Relaxed structures from a DFT study of O on Te's site at the intrinsic stacking fault on (111) in ZnTe (F-43m)

They can include metastable forms and reference structures, such as a clean host or a free molecule. Learned potentials proposed many of the starting structures, and made any amorphous part.

A guest at one site (OTe95Zn96), relaxed in r2SCAN:
192
Lattice="12.9704 -7.4884 0 0 14.9769 0 0 0 28.2747" pbc="T T T"
Te 6.486 -3.745 2.625
Te 10.808 -3.742 2.627
Te 0 0 2.626
Te 4.327 -0.001 2.627
Te 8.647 0 2.623
Te 2.163 3.747 2.627
Te 6.486 3.744 2.625
Te 10.807 3.741 2.627
Te 0 7.488 2.625
Te 4.324 7.488 2.623
Te 8.644 7.487 2.627
Te 2.164 11.23 2.627
Zn 8.646 -4.992 3.506
Zn 2.164 -1.249 3.504
Zn 6.49 -1.249 3.512
Zn 10.808 -1.245 3.512
Zn 0 2.497 3.504
Zn 4.325 2.497 3.506
Zn 8.645 2.493 3.512
Zn 2.163 6.244 3.512
Zn 6.482 6.239 3.512
Zn 10.808 6.239 3.504
Zn 0 9.983 3.506
Zn 4.327 9.981 3.512
Te 8.639 -4.988 6.158
Te 2.166 -1.25 6.156
Te 6.493 -1.252 6.163
Te 10.808 -1.24 6.163
Te 0 2.5 6.156
Te 4.332 2.501 6.158
Te 8.641 2.491 6.163
Te 2.163 6.248 6.163
Te 6.478 6.237 6.163
Te 10.805 6.238 6.156
Te 0 9.975 6.158
Te 4.33 9.98 6.163
Zn 10.799 -6.235 7.016
Zn 4.331 -2.5 7.039
Zn 2.172 1.254 7.016
Zn 0 5 7.039
Zn 8.64 4.988 7.039
Zn 0 12.469 7.016
Zn 8.657 -2.495 7.06
Zn 6.482 1.239 7.06
Zn 10.803 1.255 7.06
Zn 4.314 4.994 7.06
Zn 2.168 8.744 7.06
Zn 6.489 8.727 7.06
Te 10.766 -6.215 9.681
Te 4.343 -2.508 9.685
Te 8.667 -2.499 9.708
Te 6.473 1.232 9.708
Te 2.205 1.273 9.681
Te 10.801 1.266 9.708
Te 0 5.015 9.685
Te 4.304 4.99 9.708
Te 8.628 4.981 9.685
Te 6.498 8.721 9.708
Te 2.17 8.755 9.708
Te 0 12.431 9.681
Zn 0 0 10.05
Zn 6.506 -3.756 10.588
Zn 10.84 -3.713 10.631
Zn 4.335 -0.043 10.631
Zn 8.647 0 10.607
Zn 6.465 3.733 10.588
Zn 2.131 3.776 10.631
Zn 10.766 3.756 10.631
Zn 8.636 7.446 10.631
Zn 0 7.512 10.588
Zn 4.324 7.489 10.607
Zn 2.205 11.244 10.631
Te 6.504 -3.755 13.233
Te 6.467 3.734 13.233
Te 0 7.51 13.233
Te 10.889 -3.902 13.261
Te 4.146 0.009 13.26
Te 8.647 0 13.256
Te 2.082 3.586 13.261
Te 10.906 3.893 13.261
Te 4.324 7.488 13.256
Te 8.825 7.498 13.26
Te 2.065 11.381 13.261
O 0 0 13.737
Zn 11.31 -6.53 14.1
Zn 8.717 -2.557 14.108
Zn 4.324 -2.497 14.093
Zn 1.661 0.959 14.1
Zn 6.398 1.218 14.109
Zn 10.827 1.339 14.109
Zn 4.254 4.931 14.109
Zn 0 4.993 14.093
Zn 8.646 4.992 14.094
Zn 6.573 8.706 14.108
Zn 2.144 8.827 14.109
Zn 0 13.059 14.101
Te 10.859 -6.269 16.754
Te 4.337 -2.504 16.758
Te 8.668 -2.507 16.764
Te 2.113 1.219 16.754
Te 6.466 1.236 16.765
Te 10.808 1.271 16.765
Te 0.001 5.007 16.759
Te 4.304 4.982 16.765
Te 8.634 4.984 16.758
Te 6.505 8.724 16.764
Te 2.163 8.759 16.765
Te 0.001 12.538 16.755
Zn 6.498 -3.752 17.645
Zn 10.831 -3.767 17.636
Zn 4.294 -0.008 17.636
Zn 8.647 0 17.635
Zn 2.141 3.721 17.636
Zn 6.473 3.737 17.645
Zn 10.818 3.774 17.636
Zn 0.001 7.503 17.646
Zn 4.324 7.488 17.635
Zn 8.678 7.481 17.636
Zn 2.154 11.263 17.636
Zn 0.001 0 17.763
Te 10.814 -3.751 20.291
Te 6.49 -3.747 20.294
Te 4.317 -0.001 20.291
Te 8.647 -0.001 20.288
Te 2.158 3.738 20.291
Te 6.482 3.742 20.295
Te 10.812 3.751 20.291
Te 0.001 7.492 20.295
Te 4.324 7.488 20.288
Te 8.655 7.487 20.291
Te 2.159 11.239 20.291
Te 0.001 0 20.38
Zn 8.652 -4.995 21.178
Zn 2.173 -1.255 21.206
Zn 10.809 -1.252 21.17
Zn 6.483 -1.247 21.17
Zn 0.001 2.508 21.205
Zn 4.32 2.493 21.178
Zn 8.65 2.497 21.17
Zn 2.162 6.237 21.17
Zn 6.489 6.242 21.17
Zn 10.798 6.234 21.205
Zn 0.001 9.989 21.178
Zn 4.321 9.986 21.17
Te 8.649 -4.994 23.83
Te 6.486 -1.249 23.824
Te 10.809 -1.248 23.824
Te 4.323 2.495 23.83
Te 8.647 2.496 23.824
Te 2.162 6.24 23.824
Te 6.485 6.239 23.824
Te 0.001 9.985 23.83
Te 4.325 9.984 23.824
Te 2.168 -1.252 23.852
Te 0 2.502 23.852
Te 10.804 6.237 23.852
Zn 10.807 -6.24 24.722
Zn 4.331 -2.501 24.72
Zn 8.648 -2.496 24.709
Zn 2.164 1.249 24.722
Zn 6.486 1.246 24.709
Zn 10.808 1.248 24.709
Zn 0.001 5 24.72
Zn 4.323 4.993 24.709
Zn 8.64 4.988 24.72
Zn 2.163 8.736 24.709
Zn 6.485 8.735 24.709
Zn 0.001 12.478 24.722
Te 10.807 -6.24 27.372
Te 4.327 -2.499 27.37
Te 8.648 -2.496 27.362
Te 2.164 1.248 27.373
Te 6.486 1.247 27.362
Te 10.809 1.248 27.362
Te 0 4.996 27.37
Te 4.324 4.992 27.362
Te 8.644 4.99 27.37
Te 2.163 8.736 27.362
Te 6.485 8.736 27.362
Te 0 12.478 27.373
Zn 6.489 -3.747 28.249
Zn 0.001 -0.001 28.25
Zn 8.647 -0.001 28.246
Zn 6.483 3.742 28.249
Zn 0.001 7.491 28.249
Zn 4.324 7.488 28.246
Zn 10.809 -3.742 28.25
Zn 4.327 -0.001 28.25
Zn 2.163 3.747 28.25
Zn 10.807 3.742 28.25
Zn 8.645 7.487 28.25
Zn 2.164 11.23 28.25

A guest at one site (OTe95Zn96), relaxed in r2SCAN:
192
Lattice="12.9704 -7.4884 0 0 14.9769 0 0 0 28.2747" pbc="T T T"
Zn 6.481 3.742 -0.001
Te 10.812 -3.752 2.647
Te 4.318 -0.004 2.65
Te 8.645 -0.006 2.63
Te 12.967 0.011 2.642
Te 2.156 3.741 2.65
Te 10.802 3.743 2.637
Te 4.318 7.489 2.629
Te 8.642 7.483 2.637
Te 12.967 7.487 2.644
Te 2.157 11.239 2.647
Te 6.493 11.224 2.642
Te 6.462 3.731 2.652
Zn 6.485 -1.255 3.522
Zn 10.808 -1.251 3.518
Zn 2.155 -1.244 3.546
Zn 0 2.488 3.546
Zn 8.637 2.491 3.514
Zn 12.964 2.508 3.543
Zn 2.156 6.243 3.522
Zn 6.476 6.234 3.514
Zn 10.805 6.238 3.527
Zn 4.321 9.985 3.518
Zn 8.654 9.974 3.543
Zn 4.299 2.482 3.569
Te 12.963 -5.006 6.202
Te 6.482 -1.26 6.17
Te 10.802 -1.254 6.164
Te 4.267 2.463 6.231
Te 8.628 2.484 6.16
Te 12.957 2.519 6.197
Te 2.15 6.243 6.17
Te 6.466 6.23 6.16
Te 10.795 6.233 6.178
Te 4.315 9.982 6.164
Te 8.66 9.961 6.197
Te 2.146 13.729 6.202
Zn 10.796 1.243 7.043
Zn 8.626 4.98 7.039
Zn 6.475 8.727 7.043
Zn 8.645 -2.51 7.054
Zn 12.962 -2.5 7.056
Zn 6.468 1.239 7.051
Zn 4.307 4.981 7.051
Zn 12.952 5.02 7.116
Zn 2.149 8.741 7.054
Zn 10.824 8.706 7.116
Zn 4.316 12.475 7.056
Zn 2.1 1.212 7.194
Te 8.648 -2.517 9.702
Te 12.966 -2.508 9.7
Te 6.465 1.234 9.699
Te 10.785 1.228 9.687
Te 4.301 4.981 9.699
Te 8.624 4.978 9.677
Te 2.145 8.747 9.702
Te 6.457 8.725 9.687
Te 4.312 12.481 9.7
Te 12.936 5.023 9.78
Te 10.819 8.69 9.78
Te 1.992 1.149 9.875
Zn 4.272 0.022 10.544
Zn 2.155 3.687 10.544
Zn 10.81 -3.766 10.599
Zn 8.631 -0.022 10.584
Zn 12.957 -0.005 10.569
Zn 6.471 3.735 10.568
Zn 10.779 3.718 10.571
Zn 4.298 7.485 10.584
Zn 8.61 7.475 10.571
Zn 2.144 11.243 10.599
Zn 6.475 11.222 10.569
Zn 12.747 7.358 11.135
O 12.5 7.216 13.058
Te 10.89 -3.917 13.24
Te 6.495 -3.737 13.227
Te 4.377 -0.031 13.221
Te 8.705 -0.043 13.241
Te 6.46 3.728 13.228
Te 2.163 3.804 13.221
Te 10.803 3.778 13.215
Te 0.012 7.492 13.227
Te 8.675 7.464 13.215
Te 4.316 7.559 13.241
Te 2.053 11.388 13.24
Zn 12.807 5.465 13.852
Zn 11.138 8.357 13.852
Zn 8.722 -2.584 14.109
Zn 12.93 -2.494 14.136
Zn 6.552 1.226 14.126
Zn 10.843 1.281 14.118
Zn 8.621 4.976 14.087
Zn 4.339 5.059 14.126
Zn 6.532 8.748 14.118
Zn 2.124 8.843 14.109
Zn 4.306 12.442 14.136
Zn 2.641 1.524 14.315
Te 10.886 -6.277 16.602
Te 0.008 12.564 16.602
Te 8.657 4.997 16.748
Te 4.351 -2.487 16.782
Te 8.689 -2.503 16.765
Te 2.187 1.261 16.84
Te 6.523 1.254 16.78
Te 10.84 1.278 16.771
Te 0.023 5.01 16.782
Te 4.348 5.02 16.78
Te 6.528 8.747 16.771
Te 2.178 8.775 16.765
Zn 10.847 -3.801 17.601
Zn 10.861 3.804 17.598
Zn 8.726 7.502 17.598
Zn 2.133 11.293 17.601
Zn 6.521 -3.738 17.66
Zn 4.375 0.001 17.683
Zn 8.693 0.001 17.655
Zn 2.189 3.786 17.683
Zn 6.51 3.758 17.664
Zn 0.024 7.514 17.66
Zn 4.348 7.527 17.655
Zn 12.933 7.466 17.678
Te 10.83 -3.758 20.265
Te 6.508 -3.732 20.306
Te 0.026 0.014 20.31
Te 4.352 0.01 20.324
Te 8.676 0.006 20.302
Te 2.185 3.763 20.324
Te 6.508 3.757 20.307
Te 10.84 3.768 20.263
Te 0.022 7.501 20.306
Te 4.344 7.51 20.302
Te 8.684 7.502 20.263
Te 2.161 11.257 20.265
Zn 8.671 -4.991 21.18
Zn 10.835 -1.26 21.17
Zn 2.184 -1.244 21.193
Zn 6.517 -1.24 21.199
Zn 0.016 2.512 21.193
Zn 4.349 2.51 21.201
Zn 8.684 2.513 21.169
Zn 2.185 6.263 21.199
Zn 6.519 6.263 21.169
Zn 10.827 6.25 21.185
Zn 0.014 10.004 21.18
Zn 4.326 10.012 21.17
Te 8.662 -4.989 23.83
Te 10.825 -1.25 23.826
Te 2.175 -1.242 23.842
Te 6.503 -1.242 23.847
Te 0.013 2.504 23.842
Te 4.339 2.505 23.847
Te 8.665 2.505 23.825
Te 10.819 6.246 23.835
Te 2.176 6.252 23.847
Te 6.502 6.251 23.825
Te 0.011 9.995 23.83
Te 4.33 9.999 23.826
Zn 10.82 -6.236 24.726
Zn 4.337 -2.489 24.733
Zn 8.666 -2.495 24.725
Zn 10.822 1.249 24.714
Zn 2.174 1.255 24.73
Zn 6.505 1.257 24.725
Zn 0.014 5 24.733
Zn 4.341 5.004 24.725
Zn 8.657 4.997 24.725
Zn 6.493 8.747 24.714
Zn 2.172 8.752 24.725
Zn 0.01 12.488 24.726
Te 10.813 -6.24 27.376
Te 4.331 -2.493 27.384
Te 8.657 -2.499 27.375
Te 6.49 1.25 27.376
Te 10.814 1.25 27.366
Te 2.167 1.251 27.38
Te 0.006 4.997 27.384
Te 4.328 4.996 27.376
Te 8.645 4.991 27.378
Te 2.165 8.747 27.375
Te 6.489 8.74 27.366
Te 0.003 12.485 27.376
Zn 6.495 -3.745 28.266
Zn 10.817 -3.746 28.27
Zn 0.004 0.002 28.267
Zn 4.328 0.004 28.271
Zn 8.653 -0.001 28.256
Zn 2.167 3.746 28.271
Zn 10.811 3.745 28.26
Zn 0.004 7.497 28.266
Zn 4.326 7.494 28.256
Zn 8.649 7.49 28.26
Zn 2.164 11.241 28.27

A guest at one site (OTe95Zn96), relaxed in r2SCAN:
192
Lattice="12.9704 -7.4884 0 0 14.9769 0 0 0 28.2747" pbc="T T T"
Te 10.816 -3.746 2.649
Te 0.004 -0.002 2.647
Te 4.326 -0.005 2.649
Te 8.651 -0.003 2.628
Te 2.163 3.742 2.649
Te 10.811 3.745 2.649
Te 4.328 7.486 2.628
Te 8.653 7.483 2.649
Te 2.168 11.233 2.649
Te 6.508 -3.757 2.65
Te 6.471 3.731 2.65
Te 0.004 7.507 2.65
Zn 6.495 -1.255 3.522
Zn 2.163 -1.249 3.542
Zn 10.815 -1.243 3.522
Zn 0.004 2.49 3.542
Zn 8.645 2.492 3.522
Zn 2.164 6.245 3.522
Zn 6.484 6.233 3.522
Zn 10.816 6.24 3.542
Zn 4.335 9.98 3.522
Zn 8.67 -5.005 3.563
Zn 4.31 2.483 3.563
Zn 0.004 10.003 3.563
Te 8.688 -5.016 6.224
Te 6.498 -1.257 6.17
Te 2.164 -1.249 6.2
Te 10.813 -1.237 6.17
Te 0.003 2.493 6.2
Te 4.288 2.472 6.224
Te 8.638 2.49 6.17
Te 6.478 6.231 6.17
Te 10.813 6.239 6.2
Te 2.163 6.251 6.17
Te 0.003 10.027 6.224
Te 4.338 9.978 6.17
Zn 4.336 -2.503 7.053
Zn 8.662 -2.502 7.062
Zn 6.478 1.238 7.062
Zn 10.809 1.259 7.062
Zn 0.003 5.002 7.054
Zn 4.314 4.987 7.062
Zn 8.64 4.985 7.054
Zn 2.168 8.748 7.062
Zn 6.498 8.726 7.062
Zn 10.858 -6.269 7.152
Zn 2.118 1.22 7.151
Zn 0.003 12.533 7.151
Te 4.333 -2.502 9.694
Te 8.666 -2.499 9.709
Te 6.475 1.233 9.709
Te 10.803 1.265 9.709
Te 0.001 5.002 9.694
Te 4.306 4.989 9.709
Te 8.64 4.987 9.694
Te 6.497 8.721 9.709
Te 2.17 8.753 9.709
Te 10.891 -6.288 9.835
Te 2.081 1.2 9.835
Te 0.001 12.575 9.835
Zn 6.497 -3.751 10.57
Zn 10.824 -3.752 10.598
Zn 4.311 -0.01 10.598
Zn 8.648 0 10.601
Zn 2.148 3.737 10.598
Zn 6.476 3.738 10.57
Zn 10.809 3.76 10.598
Zn 0.001 7.5 10.57
Zn 4.324 7.488 10.6
Zn 8.661 7.479 10.598
Zn 2.163 11.249 10.597
Zn 0.001 0 11.15
Te 10.887 -3.87 13.242
Te 6.505 -3.756 13.224
O 0 0 13.247
Te 4.176 -0.005 13.242
Te 2.084 3.618 13.242
Te 6.466 3.733 13.225
Te 10.879 3.875 13.242
Te 0 7.511 13.225
Te 8.795 7.484 13.243
Te 2.092 11.363 13.242
Te 8.647 -0.001 13.256
Te 4.324 7.488 13.256
Zn 11.258 -6.5 13.943
Zn 1.712 0.988 13.942
Zn 0.001 13 13.942
Zn 8.701 -2.552 14.114
Zn 4.334 -2.502 14.097
Zn 6.41 1.228 14.114
Zn 10.829 1.323 14.113
Zn 4.269 4.937 14.114
Zn -0.001 5.004 14.097
Zn 8.636 4.987 14.097
Zn 6.561 8.717 14.114
Zn 2.141 8.811 14.114
Te 10.886 -6.285 16.653
Te 2.086 1.203 16.652
Te 0.001 12.569 16.652
Te 4.341 -2.507 16.755
Te 8.669 -2.51 16.766
Te 6.464 1.236 16.766
Te 10.811 1.272 16.766
Te 0.001 5.011 16.755
Te 4.304 4.978 16.766
Te 8.631 4.982 16.755
Te 6.508 8.724 16.766
Te 2.161 8.76 16.766
Zn 10.838 -3.789 17.602
Zn 4.272 -0.003 17.601
Zn 8.648 -0.001 17.641
Zn 2.135 3.699 17.601
Zn 10.834 3.789 17.602
Zn 4.324 7.487 17.641
Zn 8.7 7.486 17.602
Zn 2.138 11.278 17.602
Zn 6.501 -3.753 17.653
Zn 0.001 -0.001 17.732
Zn 6.472 3.735 17.653
Zn 0.001 7.504 17.653
Te 10.816 -3.764 20.266
Te 6.489 -3.747 20.298
Te 0.003 -0.002 20.349
Te 4.308 0.003 20.265
Te 8.65 -0.002 20.291
Te 2.16 3.724 20.265
Te 6.487 3.742 20.298
Te 10.825 3.755 20.266
Te 0.003 7.487 20.298
Te 4.326 7.486 20.291
Te 8.668 7.491 20.266
Te 2.152 11.244 20.266
Zn 8.656 -4.998 21.176
Zn 2.173 -1.255 21.197
Zn 10.811 -1.266 21.165
Zn 6.475 -1.242 21.165
Zn 0.003 2.504 21.197
Zn 4.32 2.49 21.176
Zn 8.664 2.501 21.165
Zn 2.165 6.223 21.165
Zn 6.502 6.247 21.165
Zn 10.803 6.233 21.197
Zn 0.003 9.99 21.176
Zn 4.313 9.99 21.165
Te 8.653 -4.996 23.828
Te 2.17 -1.254 23.846
Te 10.813 -1.255 23.823
Te 6.485 -1.249 23.823
Te 0.004 2.499 23.846
Te 4.325 2.492 23.828
Te 8.654 2.496 23.823
Te 2.165 6.234 23.823
Te 6.493 6.239 23.823
Te 10.808 6.235 23.846
Te 0.004 9.985 23.828
Te 4.324 9.984 23.823
Zn 10.812 -6.242 24.728
Zn 4.333 -2.502 24.731
Zn 8.649 -2.498 24.713
Zn 2.167 1.246 24.727
Zn 6.491 1.247 24.713
Zn 10.813 1.244 24.713
Zn 0.004 4.996 24.731
Zn 4.329 4.99 24.713
Zn 8.645 4.987 24.731
Zn 2.165 8.732 24.713
Zn 6.488 8.735 24.713
Zn 0.004 12.477 24.727
Te 10.813 -6.243 27.38
Te 4.335 -2.503 27.385
Te 8.654 -2.5 27.368
Te 2.167 1.245 27.38
Te 6.488 1.244 27.368
Te 10.814 1.247 27.368
Te 0.005 4.997 27.385
Te 4.326 4.988 27.368
Te 8.645 4.986 27.385
Te 2.167 8.736 27.368
Te 6.492 8.733 27.368
Te 0.005 12.478 27.38
Zn 6.5 -3.753 28.271
Zn 10.814 -3.746 28.269
Zn 0.005 -0.003 28.268
Zn 4.329 -0.004 28.269
Zn 8.652 -0.003 28.253
Zn 2.166 3.742 28.269
Zn 6.48 3.736 28.271
Zn 10.813 3.741 28.269
Zn 0.005 7.497 28.271
Zn 4.329 7.485 28.253
Zn 8.651 7.485 28.269
Zn 2.167 11.23 28.269

A guest at one site (OTe95Zn96), relaxed in r2SCAN:
192
Lattice="12.9704 -7.4884 0 0 14.9769 0 0 0 28.2747" pbc="T T T"
Te 6.485 -3.745 2.623
Te 10.806 -3.743 2.619
Te 4.325 -0.001 2.622
Te 8.647 0 2.623
Te 2.162 3.746 2.622
Te 6.487 3.745 2.619
Te 10.809 3.744 2.623
Te -0.001 7.488 2.623
Te 4.324 7.489 2.623
Te 8.646 7.489 2.623
Te 12.969 7.488 2.622
Te 2.162 11.23 2.619
Zn 8.646 -4.992 3.506
Zn 12.969 -4.991 3.5
Zn 6.486 -1.249 3.504
Zn 10.808 -1.248 3.506
Zn 4.325 2.497 3.5
Zn 8.647 2.497 3.506
Zn 2.162 6.242 3.504
Zn 6.486 6.24 3.506
Zn 10.807 6.24 3.504
Zn 0 9.984 3.506
Zn 4.323 9.984 3.507
Zn 2.162 13.727 3.5
Te 8.644 -4.99 6.158
Te 12.968 -4.991 6.152
Te 6.485 -1.248 6.155
Te 10.805 -1.247 6.158
Te 4.325 2.497 6.152
Te 8.65 2.499 6.158
Te 2.162 6.241 6.155
Te 6.489 6.242 6.158
Te 10.808 6.24 6.155
Te 0 9.981 6.158
Te 4.323 9.981 6.158
Te 2.162 13.726 6.152
Zn 10.806 -6.24 7.033
Zn 8.644 -2.495 7.046
Zn 12.968 -2.494 7.033
Zn 2.162 1.248 7.023
Zn 6.488 1.249 7.033
Zn 10.809 1.248 7.048
Zn 4.325 4.995 7.033
Zn 8.649 4.994 7.046
Zn 2.162 8.734 7.047
Zn 6.485 8.737 7.049
Zn -0.001 12.478 7.033
Zn 4.324 12.478 7.033
Te 10.803 -6.236 9.683
Te 8.639 -2.492 9.697
Te 12.964 -2.493 9.683
Te 2.162 1.248 9.683
Te 10.809 1.248 9.7
Te 6.491 1.253 9.683
Te 4.33 4.995 9.683
Te 8.655 4.997 9.698
Te 2.162 8.728 9.698
Te 6.485 8.737 9.701
Te 0.001 12.474 9.683
Te 4.323 12.474 9.683
Zn 10.804 -3.741 10.574
Zn 4.336 -0.007 10.55
Zn 8.645 0.005 10.595
Zn 12.968 -0.004 10.595
Zn 6.491 3.747 10.574
Zn 10.814 3.744 10.595
Zn 2.162 3.758 10.55
Zn 4.327 7.485 10.595
Zn 8.649 7.493 10.595
Zn 12.959 7.482 10.55
Zn 2.162 11.227 10.574
Zn 6.481 11.232 10.595
Te 10.789 -3.733 13.23
Te 4.372 -0.028 13.225
Te 2.162 3.8 13.225
Te 6.506 3.756 13.229
Te 12.923 7.461 13.225
Te 2.162 11.21 13.23
Te 8.635 0.015 13.254
Te 12.964 -0.018 13.253
Te 10.828 3.748 13.253
Te 4.331 7.47 13.253
Te 8.66 7.504 13.253
Te 6.467 11.236 13.253
Zn 2.162 1.248 13.572
Zn 8.628 -2.485 14.14
Zn 8.667 5.004 14.14
Zn 2.162 8.714 14.14
Zn 10.796 -6.197 14.181
Zn 12.926 -2.507 14.18
Zn 10.809 1.248 14.153
Zn 6.498 1.292 14.18
Zn 4.368 4.982 14.18
Zn 6.486 8.737 14.153
Zn 0.032 12.448 14.181
Zn 4.292 12.448 14.18
Te 10.984 -6.249 16.809
Te 8.632 -2.487 16.786
Te 4.245 -2.34 16.809
Te 6.312 1.24 16.809
Te 10.809 1.249 16.801
Te 0.096 4.846 16.808
Te 4.229 4.846 16.809
Te 8.663 5.002 16.786
Te 2.163 8.719 16.786
Te 6.486 8.737 16.801
Te 0.08 12.637 16.809
O 2.163 1.249 17.283
Zn 10.812 -3.745 17.646
Zn 8.563 0.031 17.65
Zn 0.501 0.289 17.636
Zn 3.825 0.289 17.636
Zn 2.163 3.168 17.636
Zn 6.484 3.743 17.647
Zn 10.879 3.803 17.65
Zn 0.017 7.4 17.65
Zn 4.308 7.4 17.65
Zn 2.163 11.235 17.646
Zn 6.417 -3.686 17.65
Zn 8.733 7.52 17.65
Te 10.815 -3.748 20.304
Te 0.043 0.025 20.276
Te 4.282 0.025 20.276
Te 8.635 0.01 20.296
Te 12.969 -0.015 20.296
Te 2.162 3.696 20.276
Te 6.48 3.741 20.304
Te 10.824 3.75 20.296
Te 4.326 7.473 20.296
Te 8.66 7.499 20.296
Te 2.162 11.24 20.304
Te 6.471 11.239 20.296
Zn 6.456 -1.23 21.144
Zn 2.163 6.206 21.144
Zn 10.84 6.258 21.144
Zn 8.647 -4.979 21.175
Zn 10.798 -1.254 21.175
Zn 2.162 -1.234 21.214
Zn 0.012 2.49 21.214
Zn 4.313 2.49 21.214
Zn 8.648 2.509 21.175
Zn 6.497 6.235 21.175
Zn 0.012 9.978 21.175
Zn 4.313 9.978 21.175
Te 8.643 -4.989 23.827
Te 6.474 -1.241 23.806
Te 10.804 -1.246 23.827
Te 8.652 2.5 23.827
Te 2.162 6.227 23.806
Te 6.491 6.242 23.827
Te 10.821 6.247 23.806
Te 0.001 9.979 23.827
Te 4.323 9.979 23.827
Te 12.968 -4.991 23.853
Te 4.327 2.498 23.854
Te 2.162 13.726 23.853
Zn 4.328 -2.5 24.713
Zn 8.636 -2.489 24.701
Zn 2.162 1.248 24.725
Zn 6.492 1.247 24.713
Zn 10.809 1.248 24.711
Zn -0.001 4.998 24.713
Zn 4.325 4.998 24.713
Zn 8.659 4.999 24.701
Zn 12.966 4.988 24.713
Zn 2.162 8.723 24.701
Zn 6.486 8.737 24.712
Zn 10.803 8.735 24.713
Te 4.326 -2.498 27.364
Te 8.643 -2.494 27.355
Te 2.162 1.248 27.374
Te 6.488 1.247 27.364
Te 10.809 1.248 27.363
Te -0.001 4.996 27.364
Te 4.324 4.996 27.364
Te 8.651 4.994 27.355
Te 12.968 4.99 27.364
Te 2.162 8.732 27.355
Te 6.485 8.736 27.363
Te 10.806 8.735 27.364
Zn 6.487 -3.745 28.247
Zn 10.805 -3.742 28.24
Zn 4.326 -0.001 28.246
Zn 8.649 -0.001 28.247
Zn 2.162 3.747 28.246
Zn 6.489 3.746 28.24
Zn 10.807 3.743 28.247
Zn 0 7.49 28.247
Zn 4.323 7.49 28.247
Zn 8.645 7.487 28.247
Zn 12.968 7.487 28.246
Zn 2.162 11.229 28.24
